Relaxed structures: MgInGaTe4

In MgInGaTe4, every Mg atom was replaced by Ca, Mn, Cd or Hg. Each began in the structure of MgInGaTe4, and the atoms and the lattice relaxed within its symmetry.

MnInGaTe4 (I-4), spin-polarized, not the ground state, relaxed in r2SCAN (our DFT code):
{"group": "I-4", "cell": {"a": 6.166, "c": 12.309}, "sites": [["Ga", "2b", 0, 0, 0.5], ["In", "2d", 0, 0.5, 0.75], ["Mn", "2a", 0, 0, 0], ["Te", "8g", 0.2187, 0.2653, 0.3718]]}

MnInGaTe4 (I-4), spin-polarized, not the ground state, relaxed in HSE06 (VASP):
{"group": "I-4", "cell": {"a": 6.181, "c": 12.319}, "sites": [["Ga", "2b", 0, 0, 0.5], ["In", "2d", 0, 0.5, 0.75], ["Mn", "2a", 0, 0, 0], ["Te", "8g", 0.2177, 0.2627, 0.3709]]}

CdInGaTe4 (I-4), relaxed in r2SCAN (our DFT code):
{"group": "I-4", "cell": {"a": 6.236, "c": 12.345}, "sites": [["Cd", "2a", 0, 0, 0], ["Ga", "2b", 0, 0, 0.5], ["In", "2d", 0, 0.5, 0.75], ["Te", "8g", 0.2119, 0.2582, 0.3684]]}

CdInGaTe4 (I-4), relaxed in HSE06 (VASP):
{"group": "I-4", "cell": {"a": 6.233, "c": 12.349}, "sites": [["Cd", "2a", 0, 0, 0], ["Ga", "2b", 0, 0, 0.5], ["In", "2d", 0, 0.5, 0.75], ["Te", "8g", 0.2125, 0.2575, 0.3683]]}

HgInGaTe4 (I-4), relaxed in PBEsol (our DFT code):
{"group": "I-4", "cell": {"a": 6.12, "c": 12.172}, "sites": [["Ga", "2b", 0, 0, 0.5], ["Hg", "2a", 0, 0, 0], ["In", "2d", 0, 0.5, 0.75], ["Te", "8g", 0.2041, 0.2679, 0.3651]]}

HgInGaTe4 (I-4), relaxed in r2SCAN (our DFT code):
{"group": "I-4", "cell": {"a": 6.229, "c": 12.338}, "sites": [["Ga", "2b", 0, 0, 0.5], ["Hg", "2a", 0, 0, 0], ["In", "2d", 0, 0.5, 0.75], ["Te", "8g", 0.2104, 0.2589, 0.3679]]}

HgInGaTe4 (I-4), relaxed in HSE06 (VASP):
{"group": "I-4", "cell": {"a": 6.218, "c": 12.354}, "sites": [["Ga", "2b", 0, 0, 0.5], ["Hg", "2a", 0, 0, 0], ["In", "2d", 0, 0.5, 0.75], ["Te", "8g", 0.2115, 0.2587, 0.368]]}

MnInGaTe4 (I-4), held on the lattice of MgInGaTe4, spin-polarized, relaxed in PBEsol (our DFT code):
{"group": "I-4", "cell": {"a": 6.13, "c": 12.167}, "sites": [["Ga", "2b", 0, 0, 0.5], ["In", "2d", 0, 0.5, 0.75], ["Mn", "2a", 0, 0, 0], ["Te", "8g", 0.2185, 0.2728, 0.3716]]}

MnInGaTe4 (I-4), held on the lattice of MgInGaTe4, spin-polarized, relaxed in r2SCAN (our DFT code):
{"group": "I-4", "cell": {"a": 6.226, "c": 12.327}, "sites": [["Ga", "2b", 0, 0, 0.5], ["In", "2d", 0, 0.5, 0.75], ["Mn", "2a", 0, 0, 0], ["Te", "8g", 0.2209, 0.2626, 0.3726]]}

MnInGaTe4 (I-4), held on the lattice of MgInGaTe4, spin-polarized, relaxed in HSE06 (VASP):
{"group": "I-4", "cell": {"a": 6.215, "c": 12.326}, "sites": [["Ga", "2b", 0, 0, 0.5], ["In", "2d", 0, 0.5, 0.75], ["Mn", "2a", 0, 0, 0], ["Te", "8g", 0.219, 0.261, 0.3713]]}
